Relaxed surfaces of W3S5Te (P31m)

Miller indices refer to the conventional cell with roughly a = 5.6 Å, c = 13.4 Å. A slab's termination, or an adsorbate's site, needn't be the most stable one. Unless it was free, the lattice is the bulk crystal's, which may come from another functional.

A (0001) slab (10 S, 2 Te and 6 W atoms), relaxed in r2SCAN with the first 6 atoms held:
18
Lattice="5.6038 0 0 -2.8019 4.853 0 0 0 24.8929" pbc="T T F"
S 0 0 10.474
Te 2.802 1.618 10.889
Te 0 3.235 10.889
S 1.865 0 14.439
S -0.933 1.615 14.439
S 1.869 3.238 14.439
S 0 0 7.371
S 2.802 1.618 7.443
S 0 3.235 7.443
W 1.834 0 8.945
W -0.917 1.588 8.945
W 1.885 3.265 8.945
W 0 0 15.984
W 2.802 1.618 15.981
W 0 3.235 15.981
S 1.869 0 17.523
S -0.934 1.618 17.523
S 1.868 3.235 17.523

A (10-10) slab (30 S, 6 Te and 18 W atoms), relaxed in r2SCAN:
54
Lattice="5.6038 0 0 0 13.4809 0 0 0 27.6837" pbc="T T F"
Te 0.012 4.948 6.717
S 0.008 1.56 7.371
S 1.831 8.804 7.431
S 1.844 11.978 7.391
W 1.645 3.069 7.66
W 0.259 10.405 7.786
S 2.818 4.87 8.747
W 4.558 3.279 8.774
W 2.891 10.414 8.982
S 2.855 1.662 9.132
S 4.634 8.809 9.107
S 4.642 12.021 9.094
Te 5.576 5.317 10.316
W 1.945 3.457 10.512
S 5.592 2.039 10.623
S 1.889 8.914 10.636
S 1.89 11.931 10.629
W 5.576 10.421 10.66
Te 2.774 5.497 12.127
W 4.678 3.573 12.247
S 2.809 2.071 12.271
S 4.687 8.873 12.267
W 2.828 10.426 12.266
S 4.684 11.982 12.259
S 5.602 2.016 13.842
W 1.815 3.602 13.842
S 5.581 5.131 13.842
S 1.882 8.871 13.842
W 0.031 10.432 13.842
S 1.887 11.989 13.842
S 2.809 2.071 15.413
W 4.678 3.573 15.437
S 4.687 8.873 15.416
W 2.828 10.426 15.417
S 4.684 11.982 15.424
Te 2.774 5.497 15.556
S 1.889 8.914 17.048
W 5.576 10.421 17.024
S 5.592 2.039 17.061
S 1.89 11.931 17.055
W 1.945 3.457 17.172
Te 5.576 5.317 17.367
S 2.855 1.662 18.551
S 4.634 8.809 18.577
S 4.642 12.021 18.589
W 2.891 10.414 18.702
W 4.558 3.279 18.91
S 2.818 4.87 18.937
W 0.259 10.405 19.898
W 1.645 3.069 20.023
S 0.008 1.56 20.313
S 1.831 8.804 20.253
S 1.844 11.978 20.292
Te 0.012 4.948 20.967

A (10-13) slab (40 S, 8 Te and 24 W atoms), relaxed in r2SCAN with the first 26 atoms held:
72
Lattice="5.6038 0 0 2.8019 19.8419 0 0 0 27.9565" pbc="T T F"
S 2.802 13.937 11.714
W 7.488 16.171 11.789
Te 2.802 18.701 12.099
S 1.869 3.643 12.506
W 2.802 5.879 12.536
S 1.869 8.115 12.57
S 5.604 12.798 12.865
W 4.636 15.005 12.868
Te 5.604 17.515 13.198
S 4.667 2.458 13.604
W 5.604 4.692 13.635
S 4.669 6.927 13.67
W 7.488 13.839 13.948
S 2.802 11.611 13.964
S 2.802 16.046 13.992
S 1.869 1.273 14.701
W 2.802 3.507 14.737
S 1.867 5.741 14.767
S 5.604 10.376 15.012
W 4.687 12.61 15.086
Te 5.604 15.141 15.396
S 4.671 0.083 15.804
W 5.604 2.318 15.833
S 4.671 4.554 15.867
S 2.802 9.237 16.163
W 1.834 11.444 16.166
S 1.869 11.806 6.903
Te 3.604 0.953 7.306
S 2.935 18.598 7.274
S 1.866 8.308 8.084
W 2.716 10.473 8.321
S 5.682 17.349 8.428
W 4.62 19.484 8.496
S 4.798 11.299 8.658
S 4.662 7.12 9.221
W 5.635 9.281 9.385
Te 5.693 1.4 9.517
W 7.423 18.599 9.498
S 2.812 16.393 9.586
S 1.874 5.983 10.318
W 2.825 8.206 10.358
S 1.845 10.523 10.434
S 5.609 15.154 10.677
W 4.72 17.392 10.667
S 5.617 19.631 10.66
S 4.661 4.8 11.417
W 5.601 7.018 11.455
S 4.679 9.253 11.537
Te 2.802 13.935 16.517
S 4.673 18.785 16.838
W 2.799 1.176 16.918
S 1.858 3.392 16.954
S 5.645 7.955 17.077
W 4.696 10.195 17.281
S 5.59 12.422 17.32
S 7.444 17.518 17.94
S 2.822 6.627 18.023
W 2.82 19.832 18.015
S 4.674 2.213 18.052
W 1.882 8.933 18.331
Te 2.793 11.446 18.741
W 5.626 18.754 18.992
S 1.856 1.077 19.151
W 4.899 7.596 19.255
S 4.796 16.728 19.709
W 1.486 6.614 19.916
Te 5.591 10.034 19.948
W 2.718 17.565 20.052
S 7.463 19.729 20.287
S 5.203 5.57 20.561
S 2.799 8.388 20.626
S 7.485 16.245 21.492

A (2-1-15) slab (60 S, 12 Te and 36 W atoms), relaxed in r2SCAN with the first 54 atoms held:
108
Lattice="9.706 0 0 4.853 19.4422 0 0 0 27.2376" pbc="T T F"
S 4.853 16.646 11.256
S 8.088 16.695 11.306
S 11.324 16.695 11.306
S 4.853 1.375 11.55
W 4.853 9.232 11.633
W 8.088 9.23 11.631
W 11.324 9.23 11.631
W 9.706 18.433 11.718
Te 1.618 1.663 11.849
Te 8.088 1.663 11.849
S 4.853 6.818 11.814
S 8.091 6.815 11.817
S 11.321 6.815 11.817
W 6.442 18.397 11.753
W 12.97 18.397 11.753
S 3.234 10.974 12.095
S 6.472 10.974 12.095
S 9.706 10.972 12.096
S 9.706 14.627 13.198
S 6.471 14.676 13.249
S 12.941 14.676 13.249
S 4.853 18.798 13.492
W 3.235 7.211 13.573
W 6.471 7.211 13.573
W 9.706 7.213 13.576
W 4.853 16.414 13.661
W 8.117 16.378 13.696
W 11.295 16.378 13.696
S 3.238 4.796 13.76
S 6.468 4.796 13.76
S 9.706 4.799 13.757
Te 8.088 19.086 13.791
Te 11.324 19.086 13.791
S 4.853 8.953 14.039
S 8.087 8.955 14.038
S 11.325 8.955 14.038
S 4.853 12.608 15.141
S 8.088 12.657 15.192
S 11.324 12.657 15.192
S 9.706 16.779 15.435
W 1.618 5.192 15.516
W 4.853 5.194 15.519
W 8.088 5.192 15.516
W 6.442 14.359 15.638
W 9.706 14.395 15.603
W 12.97 14.359 15.638
S 1.615 2.777 15.702
S 4.853 2.78 15.7
S 8.091 2.777 15.702
Te 6.471 17.067 15.734
Te 12.941 17.067 15.734
S 3.234 6.936 15.981
S 6.472 6.936 15.981
S 9.706 6.934 15.982
S 3.258 1.517 7.488
S 6.448 1.517 7.488
S 9.706 1.863 7.647
S 4.853 10.856 7.974
S 8.089 10.85 7.975
S 11.323 10.85 7.975
W 4.853 2.761 8.721
W 1.905 2.785 8.951
W 7.801 2.785 8.951
Te 3.195 5.007 8.965
Te 6.511 5.007 8.965
S 9.706 18.467 9.271
S 6.431 18.589 9.33
S 12.981 18.589 9.33
W 3.236 11.219 9.707
W 6.47 11.219 9.707
W 9.706 11.212 9.705
W 3.293 0.773 9.836
W 6.413 0.773 9.836
W 9.706 0.909 9.871
S 3.236 8.82 9.882
S 6.47 8.82 9.882
S 9.706 8.81 9.882
S 9.706 3.709 9.981
S 4.853 12.943 10.091
S 8.089 12.939 10.085
S 11.323 12.939 10.085
S 9.706 10.468 16.927
S 3.233 10.528 17.216
S 6.473 10.528 17.216
W 3.236 3.209 17.448
W 6.47 3.209 17.448
S 4.853 14.653 17.415
W 9.706 3.211 17.45
W 4.853 12.244 17.493
W 8.158 12.161 17.519
W 11.254 12.161 17.519
S 3.237 0.754 17.63
S 6.469 0.754 17.63
S 9.706 0.758 17.621
Te 8.061 14.881 17.764
Te 11.351 14.881 17.764
S 4.853 4.95 17.907
S 1.619 4.95 17.905
S 8.087 4.95 17.905
W 1.613 1.381 19.247
W 8.093 1.381 19.247
W 4.853 1.381 19.252
S 9.706 12.425 19.308
Te 3.23 12.492 19.669
Te 6.476 12.492 19.669
S 3.234 2.994 19.896
S 6.472 2.994 19.896
S 9.706 2.996 19.898
